Computed properties of RbGa2F7 (Cmmm)

RbGa2F7 was built from RbSc2F7 (Cmmm; itself a constructed crystal) by replacing Sc by Ga.

r2SCAN: meta-GGA DFT (VASP), gave the structure
HSE06: hybrid DFT (VASP), at the r2SCAN geometry
PBEsol: plane-wave DFT (VASP), relaxed for itself
SevenNet-l3i5: machine-learned potential, relaxed for itself

Computing times, on virtual CPUs of a shared AMD EPYC server
Method | k-points | One run
r2SCAN (VASP) | 5×5×7 | 4.2 min on 4 CPUs
PBEsol (VASP) | 5×5×7 | 4.4 min on 1 CPU
rSCAN (VASP) | 5×5×7 | 8.4 min on 2 CPUs
DD-r2SCANH (VASP) | 3×3×4 | 5.3 min on 16 CPUs
HSE06 (VASP) | 3×3×4 | 6.2 min on 16 CPUs
HSE06+BSE (VASP) | 4×4×5 | 7 min on 16 CPUs
SevenNet-l3i5 | n/a | 1 s on 1 CPU
One run is the wall time to compute the 10-atom cell from scratch, at fixed geometry with those k-points, plus any analysis of its bands, orbitals and charges, which differs between methods. One run of DD-r2SCANH (VASP) leaves out the run for its permittivity. Semilocal runs correct the energies, forces and stresses of HSE06 (VASP) for a coarse k-mesh, and a single run's time leaves them out. The time of a method with +BSE in its name includes its semilocal bands and screening, but not the run whose gap it borrows.

A machine-learned potential finds that this structure, once disturbed, distorts and gains at least 81 meV per atom. The HSE06 k-mesh is coarse, which can put its gap about 0.05 eV off.

The crystal is orthorhombic (Cmmm). Its primitive cell in POSCAR format:
RbGa2F7
1.0
3.0595 -5.3873 0
3.0595 5.3873 0
0 0 3.8319
F Ga Rb
7 2 1
Direct
0.5 0.5 0.5
0.6964 0.3036 0
0.3036 0.6964 0
0.0442 0.3436 0.5
0.9558 0.6564 0.5
0.3436 0.0442 0.5
0.6564 0.9558 0.5
0.6857 0.3143 0.5
0.3143 0.6857 0.5
0 0 0

Rb has 8 F at 2.77 Å; Ga has 7 F at 1.91 to 2.13 Å.

At 0 K, r2SCAN finds it unstable against strain.

Property | r2SCAN | HSE06 | PBEsol | SevenNet-l3i5
Band gap (eV) | 4.85 | 6.33 | 3.84 | n/a
Formation energy (eV/atom) | −2.878 | n/a | −2.627 | −2.649
Volume per atom (Å³) | 12.63 | n/a | 12.70 | 13.23
Harmonic-mean electron mass (m_e) | 0.465 | 0.457 | 0.442 | n/a
Mean electronic permittivity | n/a | n/a | 2.46 | n/a

In r2SCAN the gap is direct; the valence edge is mainly F p; the conduction edge is mainly Ga s. The hybrid DD-r2SCANH in the program VASP disagrees on the band gap, giving 9.50 eV. Excitons were added by the Bethe-Salpeter equation (HSE06+BSE, in VASP), on PBEsol bands moved rigidly to the gap of HSE06. In tests, such excitons' binding energies lay up to 35% above those of published calculations. The ions are held still. In a polar crystal their screening weakens the real binding, at times severalfold if it is well under 1 eV. The equation's k-mesh and limited bands can put its refractive index 5% off, or 10% near the absorption edge. HSE06's gap is often 1 to 3 eV too narrow in a wide-gap crystal, and about 1 eV in a thin film, which puts the excitons too low by as much, and an index up to 15% too high. In HSE06+BSE, the lowest direct exciton's binding energy is 1.11 eV, the lowest bright exciton's energy is 5.22 eV and the mean refractive index at 589 nm is 1.59. The binding energy counts from the smallest direct gap, and that exciton is bright.